Relaxed structures: P63/mmc Zr(10-11) on P63/mmc Al5C3N(0001)

2 cells of Zr(10-11) on 4 of Al5C3N(0001), with [1-210] along [11-20]; the film is strained by +2.7% and −1.7% in the plane and −0.4% along its normal. The learned potential PET-MAD placed the film on the substrate, for up to three pairs of terminations. DFT then relaxed up to 6 Å on each side of the interface, with the rest of the substrate held and the rest of the film rigid, and the same atoms of each slab alone.

The interface (Al40C24N8Zr20), relaxed in r2SCAN+rVV10:
92
Lattice="3.3223 0 0 0 11.5086 0 0 0 44.8" pbc="T T F"
N 1.663 2.874 6.911
N 0.002 5.751 6.911
N 1.663 8.628 6.911
N 0.002 11.505 6.911
Al 1.663 0.956 7.05
Al 0.002 3.833 7.05
Al 1.663 6.71 7.05
Al 0.002 9.587 7.05
Al 1.662 2.873 8.941
Al 0.001 5.75 8.941
Al 1.662 8.628 8.941
Al 0.001 11.505 8.941
C 1.663 0.955 9.262
C 0.002 3.832 9.262
C 1.663 6.71 9.262
C 0.002 9.587 9.262
Al 1.661 0.959 11.173
Al 0 3.836 11.173
Al 1.661 6.714 11.173
Al 0 9.591 11.173
C 0 0 12.164
C 1.661 2.877 12.164
C 0 5.754 12.164
C 1.661 8.632 12.164
Al 0 1.918 13.155
Al 1.661 4.795 13.155
Al 0 7.672 13.155
Al 1.661 10.55 13.155
C 0 1.918 15.07
C 1.661 4.795 15.07
C 0 7.672 15.07
C 1.661 10.55 15.07
Al 0 0 15.363
Al 1.661 2.877 15.363
Al 0 5.754 15.363
Al 1.661 8.632 15.363
N 0 0 17.353
Al 0 1.918 17.353
N 1.661 2.877 17.353
Al 1.661 4.795 17.353
N 0 5.754 17.353
Al 0 7.672 17.353
N 1.661 8.632 17.353
Al 1.661 10.55 17.353
Al 0 0 19.343
Al 1.661 2.877 19.343
Al 0 5.754 19.343
Al 1.661 8.632 19.343
C 0 1.918 19.635
C 1.661 4.795 19.635
C 0 7.672 19.635
C 1.661 10.55 19.635
Al 0.002 1.919 21.551
Al 1.68 4.798 21.55
Al 3.321 7.673 21.551
Al 1.642 10.552 21.55
C 3.317 0.004 22.552
C 1.685 2.878 22.551
C 0.006 5.759 22.552
C 1.638 8.633 22.551
Al 1.671 0.958 23.548
Al 0.049 3.842 23.541
Al 1.652 6.712 23.549
Al 3.273 9.597 23.541
C 1.683 0.958 25.496
C 0.117 3.838 25.475
C 1.64 6.712 25.497
C 3.206 9.593 25.475
Al 1.785 2.887 25.742
Al 1.538 8.641 25.742
Al 3.303 5.736 25.781
Al 0.02 11.491 25.78
Zr 1.664 1.039 27.895
Zr 1.66 6.794 27.896
Zr 0.267 3.778 27.963
Zr 3.055 9.533 27.962
Zr 2.271 5.143 30.344
Zr 1.048 10.898 30.344
Zr 2.626 2.08 30.704
Zr 0.694 7.834 30.704
Zr 0.828 3.869 32.731
Zr 2.489 9.623 32.731
Zr 0.831 0.742 33.192
Zr 2.492 6.496 33.192
Zr 2.489 2.607 35.149
Zr 0.828 8.362 35.149
Zr 0.843 5.209 35.696
Zr 2.504 10.963 35.696
Zr 0.826 1.5 37.493
Zr 2.488 7.254 37.493
Zr 2.499 4.043 37.956
Zr 0.838 9.797 37.956

The strained slab of P63/mmc Zr(10-11) alone (Zr20), relaxed in r2SCAN+rVV10:
20
Lattice="3.3223 0 0 0 11.5086 0 0 0 23.04" pbc="T T F"
Zr 2.487 0.675 6.492
Zr 0.825 6.43 6.491
Zr 0.824 3.248 6.967
Zr 2.485 9.003 6.967
Zr 2.486 5.248 8.797
Zr 0.825 11.002 8.797
Zr 2.487 2.091 9.318
Zr 0.826 7.845 9.318
Zr 0.826 3.928 11.29
Zr 2.487 9.682 11.29
Zr 0.829 0.801 11.751
Zr 2.49 6.555 11.751
Zr 2.487 2.666 13.708
Zr 0.826 8.421 13.708
Zr 0.841 5.268 14.255
Zr 2.502 11.022 14.255
Zr 0.825 1.558 16.053
Zr 2.486 7.313 16.053
Zr 2.497 4.102 16.515
Zr 0.836 9.856 16.515

The interface (Al40C24N8Zr20), relaxed in r2SCAN+rVV10:
92
Lattice="3.3223 0 0 0 11.5086 0 0 0 44.8" pbc="T T F"
Al 3.322 -0.001 6.887
Al 1.661 2.876 6.887
Al 3.322 5.753 6.887
Al 1.661 8.63 6.887
C 3.322 1.917 7.13
C 1.661 4.794 7.13
C 3.322 7.671 7.13
C 1.661 10.549 7.13
Al 0.003 1.916 9.072
Al 1.665 4.793 9.072
Al 0.003 7.67 9.072
Al 1.665 10.547 9.072
C 1.662 2.875 10.079
C 0.001 5.753 10.079
C 1.662 8.63 10.079
C 0.001 11.507 10.079
Al 1.661 0.958 11.064
Al 0 3.835 11.064
Al 1.661 6.712 11.064
Al 0 9.589 11.064
C 1.661 0.959 12.977
C 0 3.836 12.977
C 1.661 6.713 12.977
C 0 9.591 12.977
Al 0 0 13.269
Al 1.661 2.877 13.269
Al 0 5.754 13.269
Al 1.661 8.632 13.269
N 0 0 15.26
Al 1.661 0.959 15.26
N 1.661 2.877 15.26
Al 0 3.836 15.26
N 0 5.754 15.26
Al 1.661 6.713 15.26
N 1.661 8.632 15.26
Al 0 9.591 15.26
Al 0 0 17.25
Al 1.661 2.877 17.25
Al 0 5.754 17.25
Al 1.661 8.632 17.25
C 1.661 0.959 17.542
C 0 3.836 17.542
C 1.661 6.713 17.542
C 0 9.591 17.542
Al 1.661 0.959 19.458
Al 0 3.836 19.458
Al 1.661 6.713 19.458
Al 0 9.591 19.458
C 0 0 20.449
C 1.661 2.877 20.449
C 0 5.754 20.449
C 1.661 8.632 20.449
Al 3.314 1.918 21.444
Al 1.646 4.795 21.445
Al 0.008 7.673 21.444
Al 1.677 10.549 21.445
C 3.303 1.919 23.363
C 1.617 4.795 23.365
C 0.019 7.673 23.363
C 1.706 10.549 23.365
Al 0.046 0 23.665
Al 1.64 2.878 23.66
Al 3.276 5.755 23.664
Al 1.682 8.632 23.66
Al 3.291 1.909 25.608
Al 1.583 4.804 25.622
Al 0.031 7.664 25.608
Al 1.739 10.559 25.622
N 0.077 0.013 25.66
N 1.625 2.868 25.661
N 3.246 5.768 25.66
N 1.697 8.622 25.661
Zr 1.59 2.977 27.94
Zr 1.733 8.731 27.941
Zr 3.055 5.665 28.014
Zr 0.268 11.419 28.015
Zr 2.223 1.275 30.407
Zr 1.1 7.028 30.407
Zr 0.664 3.964 30.777
Zr 2.661 9.718 30.777
Zr 2.492 5.737 32.804
Zr 0.831 11.491 32.804
Zr 2.495 2.61 33.266
Zr 0.833 8.364 33.266
Zr 0.83 4.475 35.222
Zr 2.491 10.229 35.222
Zr 0.845 1.322 35.769
Zr 2.506 7.077 35.769
Zr 2.49 3.367 37.567
Zr 0.829 9.122 37.567
Zr 2.502 0.156 38.029
Zr 0.841 5.911 38.029
